Relaxed structures: P4/nmm WO3(001) on Pnma MoO3(100)

1 cell of WO3(001) on 2 of MoO3(100), with [010] along [011]; the film is strained by +4.1% and −1.7% in the plane and −1.3% along its normal. The learned potential PET-MAD placed the film on the substrate, for up to three pairs of terminations. DFT then relaxed up to 6 Å on each side of the interface, with the rest of the substrate held and the rest of the film rigid, and the same atoms of each slab alone.

The interface (12 Mo, 72 O and 12 W atoms), relaxed in r2SCAN+rVV10:
96
Lattice="3.6869 3.9015 0 -3.6869 3.9015 0 0 0 57.6" pbc="T T F"
O -2.768 4.014 6.675
O 0.919 4.014 6.675
Mo -2.767 4.184 8.332
Mo 0.919 4.184 8.332
O 0.918 2.015 8.548
O 0.918 5.917 8.548
O -0.925 3.886 8.873
O 2.762 3.886 8.873
O -2.769 3.903 10.71
O 0.917 3.903 10.71
O -0.927 1.88 11.009
O -0.927 5.781 11.009
Mo -0.923 3.609 11.237
Mo 2.764 3.609 11.237
O -0.922 3.767 12.902
O 2.765 3.767 12.902
O 0.922 1.817 13.497
O 0.922 5.718 13.497
Mo 0.922 1.651 15.163
Mo 0.922 5.553 15.163
O -2.765 3.819 15.385
O 0.922 3.819 15.385
O -0.922 1.95 15.693
O -0.922 5.852 15.693
O 0.922 1.951 17.514
O 0.922 5.852 17.514
O -0.922 3.984 17.822
O 2.765 3.984 17.822
Mo -0.922 2.25 18.044
Mo -0.922 6.152 18.044
O -0.922 2.085 19.71
O -0.922 5.986 19.71
O -2.765 4.035 20.305
O 0.922 4.035 20.305
Mo -2.765 4.2 21.968
Mo 0.922 4.2 21.967
O 0.924 2.028 22.196
O 0.921 5.93 22.191
O -0.92 3.9 22.498
O 2.764 3.901 22.496
O -2.761 3.878 24.315
O 0.925 3.922 24.333
O -0.884 1.873 24.634
O -0.952 5.774 24.634
Mo -0.918 3.604 24.855
Mo 2.768 3.604 24.854
O -0.943 3.778 26.514
O 2.794 3.767 26.514
O 0.924 5.687 27.155
W 0.927 5.535 28.842
O -0.866 1.883 29.057
O 0.926 3.745 29.066
O -0.965 5.791 29.062
O -2.757 3.813 29.174
W 0.928 1.66 29.489
O 0.931 5.667 31.1
O 0.925 1.761 31.221
W 0.925 5.492 32.854
O -0.913 1.922 33.112
O -2.835 3.739 33.148
O 1.011 3.74 33.067
O -0.919 5.662 33.112
W 0.905 1.587 33.342
O 0.929 5.667 34.989
O 0.935 1.763 35.105
W 0.921 5.485 36.751
O 1.011 3.74 36.935
O -0.913 1.922 36.981
O -2.835 3.739 37.016
O -0.919 5.662 36.98
W 0.905 1.587 37.21
O 0.929 5.667 38.857
O 0.935 1.763 38.973
W 0.921 5.485 40.619
O -0.913 1.922 40.849
O 1.011 3.74 40.803
O -0.919 5.662 40.848
O -2.835 3.739 40.884
W 0.905 1.587 41.078
O 0.929 5.667 42.725
O 0.935 1.763 42.841
W 0.921 5.485 44.487
O -0.913 1.922 44.717
O 1.011 3.74 44.671
O -0.919 5.662 44.717
O -2.835 3.739 44.752
W 0.905 1.587 44.946
O 0.925 1.767 46.707
O 0.935 5.658 46.664
W 0.937 5.561 48.386
O 0.971 3.814 48.725
O -0.963 1.925 48.833
O -2.791 3.75 48.782
O -0.86 5.746 48.825
W 0.929 1.635 49.034
O 0.933 1.754 50.718

The strained slab of P4/nmm WO3(001) alone (36 O and 12 W atoms), relaxed in r2SCAN+rVV10:
48
Lattice="3.6869 3.9015 0 -3.6869 3.9015 0 0 0 38.4" pbc="T T F"
O 0.932 5.66 7.441
W 0.933 5.519 9.123
O -0.859 1.867 9.343
O -0.959 5.78 9.347
O 0.931 3.725 9.358
O -2.75 3.802 9.45
W 0.934 1.649 9.782
O 0.935 5.65 11.393
O 0.931 1.742 11.513
W 0.93 5.476 13.146
O -0.909 1.906 13.406
O -2.831 3.723 13.441
O 1.016 3.724 13.361
O -0.914 5.647 13.406
W 0.909 1.572 13.635
O 0.933 5.651 15.283
O 0.939 1.747 15.399
W 0.925 5.47 17.044
O 1.016 3.724 17.229
O -0.909 1.906 17.274
O -2.831 3.723 17.309
O -0.914 5.647 17.274
W 0.909 1.572 17.503
O 0.933 5.651 19.151
O 0.939 1.747 19.267
W 0.925 5.47 20.912
O -0.909 1.906 21.142
O 1.016 3.724 21.097
O -0.914 5.647 21.142
O -2.831 3.723 21.177
W 0.909 1.572 21.372
O 0.933 5.651 23.019
O 0.939 1.747 23.135
W 0.925 5.47 24.78
O -0.909 1.906 25.01
O -2.831 3.723 25.045
O 1.016 3.724 24.965
O -0.914 5.647 25.01
W 0.909 1.572 25.24
O 0.929 1.752 27
O 0.94 5.643 26.957
W 0.942 5.546 28.68
O 0.976 3.799 29.019
O -0.958 1.909 29.126
O -2.787 3.735 29.076
O -0.855 5.731 29.118
W 0.933 1.62 29.328
O 0.937 1.739 31.012
